Relaxed surfaces of IrOsRe6 (P-3m1)

Miller indices refer to the conventional cell with roughly a = 5.5 Å, c = 8.8 Å. A slab's termination, or an adsorbate's site, needn't be the most stable one. Unless it was free, the lattice is the bulk crystal's, which may come from another functional.

A (0001) slab (4 Ir, 4 Os and 24 Re atoms), relaxed in r2SCAN:
32
Lattice="5.5228 0 0 -2.7614 4.7829 0 0 0 29.8975" pbc="T T F"
Re 1.375 0.794 7.348
Re 4.147 0.794 7.348
Ir 0 3.189 7.299
Re 2.761 3.195 7.348
Re 0 1.572 9.409
Os 2.761 1.594 9.407
Re -1.4 3.997 9.409
Re 1.4 3.997 9.409
Os 0 3.189 11.648
Re 1.366 0.789 11.693
Re 4.156 0.789 11.693
Re 2.761 3.205 11.693
Re 0 1.559 13.825
Re -1.411 4.003 13.825
Re 1.411 4.003 13.825
Ir 2.761 1.594 13.865
Ir 0 3.189 16.033
Re 1.35 0.78 16.073
Re 4.172 0.78 16.073
Re 2.761 3.223 16.073
Re 0 1.578 18.205
Os 2.761 1.594 18.249
Re -1.395 3.994 18.205
Re 1.395 3.994 18.205
Re 1.362 0.786 20.488
Re 4.161 0.786 20.488
Os 0 3.189 20.49
Re 2.761 3.21 20.488
Re 0 1.588 22.549
Re -1.386 3.989 22.549
Re 1.386 3.989 22.549
Ir 2.761 1.594 22.598

A (10-10) slab (6 Ir, 6 Os and 36 Re atoms), relaxed in r2SCAN:
48
Lattice="5.5228 0 0 0 8.7795 0 0 0 27.2743" pbc="T T F"
Os 0 3.289 7.355
Re 2.761 3.29 7.386
Ir 0 7.681 7.352
Re 2.761 7.685 7.39
Re 1.429 1.1 8.077
Re 4.094 1.1 8.077
Re 1.413 5.476 8.087
Re 4.11 5.476 8.087
Re 1.408 3.296 9.636
Re 4.115 3.296 9.636
Re 1.435 7.685 9.625
Re 4.088 7.685 9.625
Ir 0 1.09 10.442
Re 2.761 1.098 10.406
Os 0 5.492 10.431
Re 2.761 5.482 10.428
Os 2.761 3.285 12.048
Ir 2.761 7.69 12.041
Re 0 3.296 12.077
Re 0 7.683 12.087
Re 1.365 5.483 12.847
Re 4.158 5.483 12.847
Re 1.35 1.094 12.857
Re 4.172 1.094 12.857
Re 1.365 3.296 14.427
Re 4.158 3.296 14.427
Re 1.35 7.686 14.417
Re 4.172 7.686 14.417
Re 0 1.096 15.187
Ir 2.761 1.09 15.233
Re 0 5.483 15.197
Os 2.761 5.495 15.226
Os 0 3.288 16.843
Re 2.761 3.297 16.846
Ir 0 7.69 16.832
Re 2.761 7.682 16.868
Re 1.435 1.095 17.649
Re 4.088 1.095 17.649
Re 1.408 5.484 17.639
Re 4.115 5.484 17.639
Re 1.413 3.304 19.188
Re 4.11 3.304 19.188
Re 1.429 7.679 19.197
Re 4.094 7.679 19.197
Ir 0 1.098 19.922
Re 2.761 1.094 19.884
Os 0 5.49 19.919
Re 2.761 5.49 19.888

A (01-11) slab (6 Ir, 6 Os and 36 Re atoms), relaxed in r2SCAN:
48
Lattice="5.5228 0 0 -2.7614 9.9978 0 0 0 25.3927" pbc="T T F"
Re 1.245 0.572 7.341
Re 4.277 0.572 7.341
Os 2.761 5.568 7.314
Re 0 5.471 7.399
Ir 0 8.357 7.647
Re 1.419 3.236 7.666
Re 4.104 3.236 7.666
Re 2.761 8.21 7.7
Re 0 1.73 9.369
Ir 2.761 1.74 9.403
Re -1.385 6.725 9.384
Re 1.385 6.725 9.384
Os 0 4.43 9.676
Re 2.761 4.464 9.687
Re -1.429 9.432 9.664
Re 1.429 9.432 9.664
Re 1.414 2.864 11.503
Re 4.108 2.864 11.503
Os 0 7.876 11.457
Re 2.761 7.858 11.458
Ir 0 0.569 11.82
Re -1.392 5.568 11.813
Re 1.392 5.568 11.813
Re 2.761 0.579 11.856
Re 2.761 3.997 13.537
Ir 0 4.007 13.573
Re -1.369 9.006 13.579
Re 1.369 9.006 13.579
Re 1.414 1.712 13.89
Re 4.108 1.712 13.89
Re 0 6.716 13.935
Os 2.761 6.697 13.936
Os 0 0.146 15.717
Re 2.761 0.112 15.706
Re -1.333 5.142 15.729
Re 1.333 5.142 15.729
Re 0 2.846 16.023
Ir 2.761 2.836 15.99
Re -1.376 7.849 16.009
Re 1.376 7.849 16.009
Re 1.419 1.34 17.727
Re 4.104 1.34 17.727
Ir 2.761 6.217 17.746
Re 0 6.364 17.692
Re 2.761 9.103 17.993
Re 1.245 4.004 18.052
Re 4.277 4.004 18.052
Os 0 9.006 18.078

A (10-11) slab (6 Ir, 6 Os and 36 Re atoms), relaxed in r2SCAN with the first 16 atoms held:
48
Lattice="5.5228 0 0 2.7614 9.9978 0 0 0 25.4144" pbc="T T F"
Re 2.761 1.772 11.46
Os 5.523 1.773 11.478
Re 4.115 6.756 11.487
Re 6.931 6.756 11.487
Re 1.408 4.087 11.813
Re 4.115 4.087 11.813
Re 2.761 9.072 11.84
Os 5.523 9.07 11.822
Re 2.761 5.635 13.546
Re 1.368 0.617 13.58
Re 4.155 0.617 13.58
Ir 5.523 5.617 13.572
Ir 2.761 2.938 13.928
Re 4.129 7.938 13.92
Re 6.916 7.938 13.92
Re 5.523 2.92 13.954
Os 2.761 4.096 7.324
Re 4.272 9.092 7.337
Re 6.774 9.092 7.337
Re 5.523 4.069 7.38
Os 5.523 1.232 7.652
Re 2.761 1.532 7.657
Re 4.122 6.425 7.676
Re 6.924 6.425 7.676
Re 1.377 2.91 9.389
Re 4.146 2.91 9.389
Ir 2.761 7.903 9.396
Re 5.523 7.904 9.373
Re 1.42 0.225 9.683
Re 4.103 0.225 9.683
Re 2.761 5.184 9.702
Ir 5.523 5.225 9.679
Re 1.336 4.494 15.731
Re 4.186 4.494 15.731
Re 2.761 9.515 15.702
Os 5.523 9.502 15.735
Re 1.353 1.806 16.026
Re 4.17 1.806 16.026
Os 2.761 6.809 15.996
Re 5.523 6.788 16.008
Re 5.523 3.329 17.689
Ir 2.761 3.412 17.743
Re 4.091 8.272 17.737
Re 6.955 8.272 17.737
Re 2.761 0.524 17.984
Ir 5.523 0.596 18.071
Re 4.253 5.647 18.053
Re 6.792 5.647 18.053
